Relaxed structures from a DFT study of these cases:
- MoF6 adsorbed on a full inhibitor layer of pyridine (bound by pyridine → C5H4N* + ½ H2; 4.5 per nm²) on bare TiN(100)
- the reaction MoF6 → MoF5* + F* at a full inhibitor layer of pyridine (bound by pyridine → C5H4N* + ½ H2; 4.5 per nm²) on bare TiN(100)
- the reaction [C5H4N]* + MoF6 → F* + [C5H4N]MoF5* at a full inhibitor layer of pyridine (bound by pyridine → C5H4N* + ½ H2; 4.5 per nm²) on bare TiN(100)
- MoF6 adsorbed on a full inhibitor layer of pyridine (bound by pyridine → C5H4N* + ½ H2; 4.5 per nm²), less one molecule per cell, on bare TiN(100)
- the reaction MoF6 → MoF5* + F* at a full inhibitor layer of pyridine (bound by pyridine → C5H4N* + ½ H2; 4.5 per nm²), less one molecule per cell, on bare TiN(100)
- the reaction MoF6 → MoF6* (between the inhibitors) at a full inhibitor layer of pyridine (bound by pyridine → C5H4N* + ½ H2; 4.5 per nm²), less one molecule per cell, on bare TiN(100)
- the reaction [C5H4N]* + MoF6 → F* + [C5H4N]MoF5* at a full inhibitor layer of pyridine (bound by pyridine → C5H4N* + ½ H2; 4.5 per nm²), less one molecule per cell, on bare TiN(100)

They can include metastable forms and reference structures, such as a clean host or a free molecule. Learned potentials proposed many of the starting structures, and made any amorphous part.

A slab (C40F6H32MoN88Ti80), relaxed in r2SCAN+rVV10 with the first 80 atoms held:
247
Lattice="13.3585 0 0 0 13.3585 0 0 0 27.5" pbc="T T F"
N 0 0 6
N 6.679 0 6
Ti 4.676 0.668 6
Ti 11.355 0.668 6
N 2.672 1.336 6
N 9.351 1.336 6
Ti 0.668 2.004 6
Ti 7.347 2.004 6
N 5.343 2.672 6
N 12.023 2.672 6
Ti 3.34 3.34 6
Ti 10.019 3.34 6
N 1.336 4.008 6
N 8.015 4.008 6
Ti 6.011 4.676 6
Ti 12.691 4.676 6
N 4.008 5.343 6
N 10.687 5.343 6
Ti 2.004 6.011 6
Ti 8.683 6.011 6
N 0 6.679 6
N 6.679 6.679 6
Ti 4.676 7.347 6
Ti 11.355 7.347 6
N 2.672 8.015 6
N 9.351 8.015 6
Ti 0.668 8.683 6
Ti 7.347 8.683 6
N 5.343 9.351 6
N 12.023 9.351 6
Ti 3.34 10.019 6
Ti 10.019 10.019 6
N 1.336 10.687 6
N 8.015 10.687 6
Ti 6.011 11.355 6
Ti 12.691 11.355 6
N 4.008 12.023 6
N 10.687 12.023 6
Ti 2.004 12.691 6
Ti 8.683 12.691 6
Ti 0 0 8.112
Ti 6.679 0 8.112
N 4.676 0.668 8.112
N 11.355 0.668 8.112
Ti 2.672 1.336 8.112
Ti 9.351 1.336 8.112
N 0.668 2.004 8.112
N 7.347 2.004 8.112
Ti 5.343 2.672 8.112
Ti 12.023 2.672 8.112
N 3.34 3.34 8.112
N 10.019 3.34 8.112
Ti 1.336 4.008 8.112
Ti 8.015 4.008 8.112
N 6.011 4.676 8.112
N 12.691 4.676 8.112
Ti 4.008 5.343 8.112
Ti 10.687 5.343 8.112
N 2.004 6.011 8.112
N 8.683 6.011 8.112
Ti 0 6.679 8.112
Ti 6.679 6.679 8.112
N 4.676 7.347 8.112
N 11.355 7.347 8.112
Ti 2.672 8.015 8.112
Ti 9.351 8.015 8.112
N 0.668 8.683 8.112
N 7.347 8.683 8.112
Ti 5.343 9.351 8.112
Ti 12.023 9.351 8.112
N 3.34 10.019 8.112
N 10.019 10.019 8.112
Ti 1.336 10.687 8.112
Ti 8.015 10.687 8.112
N 6.011 11.355 8.112
N 12.691 11.355 8.112
Ti 4.008 12.023 8.112
Ti 10.687 12.023 8.112
N 2.004 12.691 8.112
N 8.683 12.691 8.112
Ti 4.677 0.654 10.24
Ti 11.372 0.676 10.221
N 9.349 1.338 10.249
Ti 7.329 2.002 10.228
N 5.336 2.666 10.244
N 12.028 2.681 10.245
Ti 3.328 3.3 10.249
Ti 10.022 3.353 10.232
N 8.023 4.015 10.244
Ti 6.032 4.667 10.221
Ti 12.713 4.668 10.226
N 4.002 5.328 10.248
N 10.689 5.358 10.248
Ti 1.976 6.007 10.224
Ti 8.659 6.04 10.223
N 6.673 6.677 10.243
N 13.355 6.683 10.24
Ti 4.681 7.341 10.231
Ti 11.366 7.375 10.241
Ti 0.675 8.68 10.232
Ti 7.36 8.685 10.241
Ti 3.318 10.019 10.231
Ti 10.011 10.039 10.238
N 1.333 10.686 10.242
Ti 12.689 11.349 10.234
N 10.683 12.035 10.243
Ti 1.996 12.697 10.249
Ti 8.669 12.673 10.236
N 6.681 0.001 10.262
N 2.672 1.32 10.266
Ti 0.667 1.992 10.252
N 1.34 3.992 10.255
N 2.676 8.006 10.252
N 9.357 8.029 10.253
N 5.34 9.355 10.258
N 12.02 9.358 10.259
N 8.011 10.684 10.267
Ti 6.025 11.372 10.252
N 4.007 12.015 10.252
N 13.357 13.356 10.26
N 4.687 0.663 12.233
Ti 9.358 1.36 12.236
Ti 4.001 5.327 12.231
Ti 10.692 5.364 12.234
N 0.67 8.676 12.216
N 12.676 11.375 12.226
N 11.34 0.735 12.254
N 0.686 1.953 12.315
N 7.391 2.044 12.266
N 5.98 4.643 12.272
N 12.683 4.727 12.267
N 2.022 5.954 12.264
N 8.718 6.044 12.274
N 7.301 8.649 12.275
Ti 5.33 9.337 12.252
N 10.052 10.047 12.315
N 1.963 12.653 12.311
Ti 5.338 2.674 12.359
Ti 12.01 2.705 12.413
N 3.337 3.323 12.442
N 10.025 3.362 12.414
Ti 1.345 3.975 12.378
Ti 8.032 4.029 12.355
Ti 0.001 6.696 12.418
Ti 6.657 6.661 12.416
N 4.669 7.327 12.406
N 11.359 7.358 12.427
Ti 2.681 7.987 12.373
Ti 9.353 8.023 12.369
Ti 12.023 9.383 12.396
N 3.338 10.005 12.41
Ti 1.35 10.665 12.422
N 6.014 11.348 12.429
Ti 4.017 11.997 12.367
Ti 10.658 12.043 12.402
N 8.676 12.706 12.414
Ti 13.325 13.344 12.401
Ti 6.693 0.03 12.458
Ti 2.684 1.288 12.473
Ti 7.997 10.676 12.454
N 5.731 2.121 14.408
C 12.719 3.172 14.445
N 0.639 3.672 14.439
N 7.769 4.74 14.419
C 7 5.876 14.446
C 0.791 7.05 14.43
N 2.072 7.532 14.406
N 8.967 8.613 14.423
N 12.686 9.82 14.419
C 0.607 10.29 14.431
N 3.775 12.595 14.405
C 11.248 12.6 14.415
C 3.142 0.446 14.504
C 6.437 0.949 14.484
C 8.293 9.807 14.475
N 12.526 13.083 14.469
H 4.873 3.755 15.333
H 4.733 10.991 15.3
H 8.868 3.32 15.433
H 9.777 6.981 15.398
H 3.791 8.07 15.431
C 5.439 2.842 15.495
C 8.259 4.212 15.545
H 2.276 4.366 15.488
C 2.78 7.687 15.531
C 9.271 7.934 15.536
H 10.965 9.396 15.46
C 4.216 11.931 15.481
H 9.469 12.231 15.534
C 13.056 0.089 15.639
H 0.722 0.434 15.613
C 1.27 3.963 15.579
C 11.996 9.696 15.557
C 10.485 12.598 15.582
C 6.911 0.582 15.747
H 11.065 2.657 15.704
C 12.077 3.048 15.677
C 6.632 6.385 15.692
H 12.54 6.461 15.716
C 0.208 6.814 15.672
H 6.01 7.272 15.75
C 7.901 10.263 15.734
C 1.211 10.511 15.666
H 2.24 10.835 15.701
C 2.944 0.942 15.794
H 7.293 11.157 15.806
H 7.51 13.046 15.844
H 2.458 1.902 15.919
C 12.349 0.049 16.83
C 5.846 2.47 16.763
C 0.683 3.792 16.823
C 7.979 4.742 16.795
C 0.928 6.994 16.846
C 2.251 7.407 16.779
C 8.974 8.41 16.801
C 12.549 9.943 16.799
C 4.02 12.392 16.77
C 11.024 13.005 16.797
C 3.357 0.243 16.921
C 6.618 1.325 16.885
C 12.729 3.349 16.868
C 7.113 5.825 16.872
C 8.267 9.599 16.899
C 0.522 10.327 16.857
F 5.241 8.924 17.186
H 5.583 3.081 17.617
H 4.382 11.821 17.614
H 12.837 0.35 17.749
H 1.238 4.035 17.719
H 8.397 4.283 17.682
H 2.852 7.54 17.666
H 9.246 7.841 17.68
H 11.941 9.827 17.688
H 10.426 12.985 17.703
H 12.223 3.226 17.82
H 6.84 6.254 17.83
H 0.466 6.805 17.81
H 1.023 10.489 17.806
H 3.183 0.649 17.913
H 6.977 1.002 17.856
H 7.977 9.988 17.867
F 3.451 9.779 18.892
F 5.948 10.752 18.939
F 4.455 7.295 19.123
Mo 5.17 9.036 19.083
F 6.888 8.274 19.2
F 5.057 9.19 20.926

A slab (C40F6H32MoN88Ti80, net moment 1 μB), relaxed in r2SCAN+rVV10 with the first 80 atoms held:
247
Lattice="13.3585 0 0 0 13.3585 0 0 0 27.5" pbc="T T F"
N 0 0 6
N 6.679 0 6
Ti 4.676 0.668 6
Ti 11.355 0.668 6
N 2.672 1.336 6
N 9.351 1.336 6
Ti 0.668 2.004 6
Ti 7.347 2.004 6
N 5.343 2.672 6
N 12.023 2.672 6
Ti 3.34 3.34 6
Ti 10.019 3.34 6
N 1.336 4.008 6
N 8.015 4.008 6
Ti 6.011 4.676 6
Ti 12.691 4.676 6
N 4.008 5.343 6
N 10.687 5.343 6
Ti 2.004 6.011 6
Ti 8.683 6.011 6
N 0 6.679 6
N 6.679 6.679 6
Ti 4.676 7.347 6
Ti 11.355 7.347 6
N 2.672 8.015 6
N 9.351 8.015 6
Ti 0.668 8.683 6
Ti 7.347 8.683 6
N 5.343 9.351 6
N 12.023 9.351 6
Ti 3.34 10.019 6
Ti 10.019 10.019 6
N 1.336 10.687 6
N 8.015 10.687 6
Ti 6.011 11.355 6
Ti 12.691 11.355 6
N 4.008 12.023 6
N 10.687 12.023 6
Ti 2.004 12.691 6
Ti 8.683 12.691 6
Ti 0 0 8.112
Ti 6.679 0 8.112
N 4.676 0.668 8.112
N 11.355 0.668 8.112
Ti 2.672 1.336 8.112
Ti 9.351 1.336 8.112
N 0.668 2.004 8.112
N 7.347 2.004 8.112
Ti 5.343 2.672 8.112
Ti 12.023 2.672 8.112
N 3.34 3.34 8.112
N 10.019 3.34 8.112
Ti 1.336 4.008 8.112
Ti 8.015 4.008 8.112
N 6.011 4.676 8.112
N 12.691 4.676 8.112
Ti 4.008 5.343 8.112
Ti 10.687 5.343 8.112
N 2.004 6.011 8.112
N 8.683 6.011 8.112
Ti 0 6.679 8.112
Ti 6.679 6.679 8.112
N 4.676 7.347 8.112
N 11.355 7.347 8.112
Ti 2.672 8.015 8.112
Ti 9.351 8.015 8.112
N 0.668 8.683 8.112
N 7.347 8.683 8.112
Ti 5.343 9.351 8.112
Ti 12.023 9.351 8.112
N 3.34 10.019 8.112
N 10.019 10.019 8.112
Ti 1.336 10.687 8.112
Ti 8.015 10.687 8.112
N 6.011 11.355 8.112
N 12.691 11.355 8.112
Ti 4.008 12.023 8.112
Ti 10.687 12.023 8.112
N 2.004 12.691 8.112
N 8.683 12.691 8.112
Ti 4.677 0.653 10.24
Ti 11.371 0.676 10.22
N 9.349 1.338 10.248
Ti 7.329 2.002 10.227
N 5.336 2.666 10.244
N 12.028 2.681 10.246
Ti 3.328 3.3 10.249
Ti 10.022 3.353 10.231
N 8.023 4.015 10.245
Ti 6.032 4.667 10.22
Ti 12.713 4.668 10.225
N 4.002 5.328 10.248
N 10.689 5.358 10.248
Ti 1.976 6.007 10.223
Ti 8.659 6.04 10.222
N 6.673 6.676 10.244
N 13.355 6.683 10.239
Ti 4.681 7.34 10.231
Ti 11.366 7.375 10.24
Ti 0.675 8.681 10.231
Ti 7.359 8.685 10.24
Ti 3.318 10.019 10.231
Ti 10.01 10.039 10.238
N 1.332 10.686 10.242
Ti 12.689 11.349 10.233
N 10.682 12.035 10.242
Ti 1.996 12.697 10.249
Ti 8.669 12.674 10.236
N 6.681 0.002 10.262
N 2.672 1.32 10.266
Ti 0.667 1.992 10.252
N 1.339 3.993 10.255
N 2.675 8.006 10.253
N 9.357 8.029 10.253
N 5.34 9.354 10.258
N 12.02 9.358 10.259
N 8.011 10.684 10.267
Ti 6.024 11.372 10.252
N 4.007 12.015 10.253
N 13.357 13.356 10.26
N 4.687 0.663 12.233
Ti 9.357 1.36 12.236
Ti 4.001 5.327 12.232
Ti 10.692 5.363 12.234
N 0.67 8.676 12.215
N 12.676 11.375 12.226
N 11.34 0.735 12.254
N 0.686 1.953 12.314
N 7.391 2.044 12.265
N 5.98 4.642 12.272
N 12.683 4.726 12.266
N 2.022 5.954 12.263
N 8.718 6.045 12.273
N 7.301 8.648 12.274
Ti 5.331 9.337 12.252
N 10.052 10.048 12.314
N 1.962 12.653 12.31
Ti 5.338 2.674 12.36
Ti 12.01 2.704 12.414
N 3.337 3.322 12.442
N 10.025 3.362 12.415
Ti 1.345 3.975 12.377
Ti 8.033 4.028 12.356
Ti 0 6.696 12.417
Ti 6.657 6.66 12.417
N 4.669 7.326 12.405
N 11.358 7.358 12.426
Ti 2.681 7.986 12.374
Ti 9.353 8.023 12.371
Ti 12.022 9.384 12.398
N 3.337 10.004 12.411
Ti 1.35 10.665 12.423
N 6.014 11.349 12.429
Ti 4.017 11.997 12.369
Ti 10.657 12.044 12.403
N 8.676 12.706 12.414
Ti 13.325 13.344 12.401
Ti 6.692 0.03 12.459
Ti 2.684 1.288 12.475
Ti 7.997 10.676 12.456
N 5.734 2.122 14.407
C 12.722 3.17 14.446
N 0.641 3.672 14.439
N 7.771 4.739 14.418
C 7 5.874 14.445
C 0.788 7.049 14.427
N 2.07 7.527 14.404
N 8.968 8.613 14.422
N 12.686 9.822 14.42
C 0.61 10.285 14.431
N 3.771 12.596 14.404
C 11.247 12.6 14.415
C 3.139 0.446 14.503
C 6.438 0.949 14.483
C 8.293 9.806 14.473
N 12.526 13.08 14.468
H 4.877 3.757 15.333
H 4.732 10.993 15.301
H 8.871 3.321 15.434
H 9.777 6.982 15.398
H 3.791 8.058 15.431
C 5.441 2.842 15.494
C 8.26 4.212 15.545
H 2.277 4.374 15.486
C 2.779 7.677 15.529
C 9.271 7.934 15.535
H 10.965 9.404 15.463
C 4.216 11.934 15.481
H 9.468 12.23 15.534
C 13.059 0.08 15.639
H 0.727 0.421 15.614
C 1.272 3.968 15.577
C 11.998 9.698 15.559
C 10.485 12.596 15.582
C 6.908 0.578 15.745
H 11.071 2.65 15.706
C 12.082 3.043 15.678
C 6.629 6.383 15.69
H 12.534 6.465 15.712
C 0.203 6.814 15.668
H 6.006 7.268 15.748
C 7.898 10.262 15.73
C 1.219 10.495 15.666
H 2.251 10.809 15.701
C 2.946 0.947 15.791
H 7.286 11.153 15.802
H 7.503 13.039 15.843
H 2.461 1.908 15.914
C 12.353 0.036 16.831
C 5.844 2.466 16.762
C 0.686 3.798 16.822
C 7.974 4.741 16.795
C 0.924 6.991 16.843
C 2.249 7.397 16.777
C 8.971 8.411 16.799
C 12.556 9.937 16.8
C 4.028 12.4 16.769
C 11.027 12.997 16.798
C 3.365 0.251 16.919
C 6.613 1.319 16.884
C 12.734 3.35 16.869
C 7.107 5.822 16.871
C 8.262 9.599 16.896
C 0.532 10.309 16.857
F 5.245 8.927 17.12
H 5.579 3.074 17.617
H 4.397 11.833 17.613
H 1.24 4.05 17.717
H 8.391 4.281 17.682
H 2.853 7.522 17.664
H 9.238 7.842 17.679
H 11.949 9.821 17.69
H 10.43 12.974 17.704
H 12.843 0.331 17.75
H 12.229 3.226 17.822
H 6.828 6.251 17.828
H 0.461 6.803 17.806
H 1.039 10.459 17.805
H 3.2 0.662 17.909
H 6.964 0.99 17.857
H 7.964 9.986 17.862
F 3.466 9.799 18.764
F 5.949 10.8 18.856
F 4.428 7.303 19.048
Mo 5.185 9.052 19.016
F 6.898 8.257 19.151
F 5.157 9.202 20.855

A slab (C40F6H32MoN88Ti80), relaxed in r2SCAN+rVV10 with the first 80 atoms held:
247
Lattice="13.3585 0 0 0 13.3585 0 0 0 27.5" pbc="T T F"
N 0 0 6
N 6.679 0 6
Ti 4.676 0.668 6
Ti 11.355 0.668 6
N 2.672 1.336 6
N 9.351 1.336 6
Ti 0.668 2.004 6
Ti 7.347 2.004 6
N 5.343 2.672 6
N 12.023 2.672 6
Ti 3.34 3.34 6
Ti 10.019 3.34 6
N 1.336 4.008 6
N 8.015 4.008 6
Ti 6.011 4.676 6
Ti 12.691 4.676 6
N 4.008 5.343 6
N 10.687 5.343 6
Ti 2.004 6.011 6
Ti 8.683 6.011 6
N 0 6.679 6
N 6.679 6.679 6
Ti 4.676 7.347 6
Ti 11.355 7.347 6
N 2.672 8.015 6
N 9.351 8.015 6
Ti 0.668 8.683 6
Ti 7.347 8.683 6
N 5.343 9.351 6
N 12.023 9.351 6
Ti 3.34 10.019 6
Ti 10.019 10.019 6
N 1.336 10.687 6
N 8.015 10.687 6
Ti 6.011 11.355 6
Ti 12.691 11.355 6
N 4.008 12.023 6
N 10.687 12.023 6
Ti 2.004 12.691 6
Ti 8.683 12.691 6
Ti 0 0 8.112
Ti 6.679 0 8.112
N 4.676 0.668 8.112
N 11.355 0.668 8.112
Ti 2.672 1.336 8.112
Ti 9.351 1.336 8.112
N 0.668 2.004 8.112
N 7.347 2.004 8.112
Ti 5.343 2.672 8.112
Ti 12.023 2.672 8.112
N 3.34 3.34 8.112
N 10.019 3.34 8.112
Ti 1.336 4.008 8.112
Ti 8.015 4.008 8.112
N 6.011 4.676 8.112
N 12.691 4.676 8.112
Ti 4.008 5.343 8.112
Ti 10.687 5.343 8.112
N 2.004 6.011 8.112
N 8.683 6.011 8.112
Ti 0 6.679 8.112
Ti 6.679 6.679 8.112
N 4.676 7.347 8.112
N 11.355 7.347 8.112
Ti 2.672 8.015 8.112
Ti 9.351 8.015 8.112
N 0.668 8.683 8.112
N 7.347 8.683 8.112
Ti 5.343 9.351 8.112
Ti 12.023 9.351 8.112
N 3.34 10.019 8.112
N 10.019 10.019 8.112
Ti 1.336 10.687 8.112
Ti 8.015 10.687 8.112
N 6.011 11.355 8.112
N 12.691 11.355 8.112
Ti 4.008 12.023 8.112
Ti 10.687 12.023 8.112
N 2.004 12.691 8.112
N 8.683 12.691 8.112
Ti 4.677 0.658 10.225
Ti 11.371 0.676 10.22
N 9.347 1.34 10.243
Ti 0.668 1.996 10.247
Ti 7.329 2.018 10.222
N 12.025 2.68 10.239
Ti 3.326 3.314 10.249
Ti 10.016 3.353 10.227
Ti 6.008 4.677 10.226
Ti 12.71 4.666 10.216
N 10.681 5.36 10.243
Ti 2.006 6.033 10.249
Ti 8.651 6.041 10.236
N 0.001 6.68 10.207
Ti 11.369 7.379 10.239
N 2.678 8.006 10.227
Ti 0.713 8.67 10.249
Ti 3.34 9.982 10.238
Ti 10.021 10.032 10.244
N 1.342 10.679 10.237
Ti 6.011 11.349 10.24
Ti 12.688 11.343 10.238
N 10.689 12.033 10.242
Ti 2.001 12.686 10.243
Ti 8.677 12.672 10.226
N 6.683 13.357 10.24
N 2.67 1.321 10.256
N 5.332 2.667 10.252
N 1.34 4.008 10.263
N 8.012 4.024 10.255
N 3.999 5.333 10.261
N 6.666 6.681 10.251
Ti 4.655 7.355 10.255
N 9.349 8.031 10.264
Ti 7.33 8.691 10.251
N 5.337 9.351 10.276
N 12.037 9.354 10.273
N 8.015 10.68 10.257
N 4.008 12.009 10.253
N 0.002 13.354 10.255
N 4.692 0.657 12.225
Ti 9.353 1.369 12.229
N 12.665 4.711 12.243
Ti 10.665 5.349 12.227
N 12.688 11.372 12.225
N 11.335 0.732 12.252
N 0.677 1.96 12.321
N 7.382 2.052 12.251
N 5.979 4.65 12.252
Ti 4.007 5.289 12.341
N 8.707 6.046 12.312
Ti 13.321 6.677 12.344
N 4.661 7.329 12.295
N 0.716 8.64 12.257
N 7.311 8.649 12.276
N 10.071 10.054 12.309
N 1.98 12.649 12.306
Ti 6.722 -0.001 12.396
Ti 5.333 2.618 12.379
Ti 12.006 2.702 12.408
N 3.322 3.296 12.395
N 10.008 3.362 12.405
Ti 1.324 3.964 12.381
Ti 7.969 4.053 12.384
N 2.021 6.013 12.369
Ti 6.659 6.699 12.448
N 11.341 7.361 12.389
Ti 9.389 8.033 12.381
Ti 12.054 9.398 12.411
N 3.329 9.98 12.393
Ti 1.412 10.652 12.385
Ti 8.008 10.68 12.417
N 6.023 11.368 12.375
Ti 10.665 12.042 12.408
Ti 4.039 12.052 12.362
N 8.687 12.705 12.395
Ti 13.333 13.345 12.385
Ti 2.666 1.301 12.45
Ti 5.305 9.344 12.505
Ti 2.606 7.865 12.966
F 5.449 9.39 14.32
C 6.619 0.84 14.396
N 5.806 1.937 14.438
C 12.682 3.186 14.443
N 0.599 3.684 14.425
N 7.542 4.775 14.44
F 4.137 5.086 14.351
C 0.124 6.856 14.447
N 9.085 8.749 14.444
C 8.326 9.889 14.444
N 12.834 9.884 14.448
C 0.737 10.394 14.399
C 11.293 12.579 14.426
N 3.824 12.696 14.4
C 3.135 0.516 14.486
C 6.864 6.028 14.527
N 12.545 13.13 14.451
F 3.772 7.548 14.605
N 1.281 7.479 14.771
H 11.686 5.954 15.183
H 8.749 3.356 15.277
H 4.887 11.169 15.297
C 8.23 4.298 15.449
H 0.707 0.619 15.544
H 2.236 4.424 15.451
C 12.589 6.494 15.451
H 10.118 7.317 15.508
H 2.36 11.17 15.543
C 4.348 12.095 15.478
H 8.018 13.035 15.503
C 13.064 0.216 15.597
C 7.32 0.496 15.551
C 5.573 2.559 15.594
H 4.856 3.364 15.56
C 1.239 4.013 15.551
C 9.517 8.214 15.591
H 11.177 9.495 15.588
C 12.19 9.85 15.615
C 1.351 10.797 15.581
H 9.603 12.058 15.611
C 10.57 12.537 15.617
H 11.032 2.695 15.72
C 12.045 3.083 15.68
H 6.953 7.854 15.745
C 7.889 10.373 15.68
H 7.181 11.192 15.699
C 2.937 1.039 15.767
Mo 4.892 6.327 15.798
C 7.056 6.773 15.757
H 2.406 1.976 15.878
C 1.56 7.754 16.052
H 2.491 8.26 16.26
C 7.139 1.189 16.742
C 8.352 4.954 16.696
F 3.236 5.879 16.691
C 12.375 0.187 16.8
C 6.212 2.216 16.777
C 0.655 3.868 16.8
C 7.797 6.191 16.828
C 12.873 6.764 16.779
C 9.249 8.779 16.828
C 12.748 10.265 16.81
C 0.69 10.74 16.796
C 4.173 12.599 16.754
C 11.09 13.033 16.806
C 3.435 0.408 16.899
C 12.705 3.412 16.861
F 5.468 4.968 16.925
F 4.946 7.897 16.853
C 8.372 9.852 16.875
C 0.699 7.413 17.082
H 8.908 4.481 17.496
H 7.703 0.92 17.63
H 12.186 6.467 17.567
H 4.605 12.081 17.601
H 12.85 0.572 17.693
H 6.001 2.781 17.674
H 1.217 4.158 17.678
H 9.682 8.348 17.721
H 12.158 10.215 17.716
H 1.18 11.069 17.707
H 10.509 12.992 17.723
H 12.201 3.309 17.817
H 7.907 6.748 17.75
H 8.068 10.278 17.825
H 3.276 0.843 17.88
H 0.978 7.653 18.1
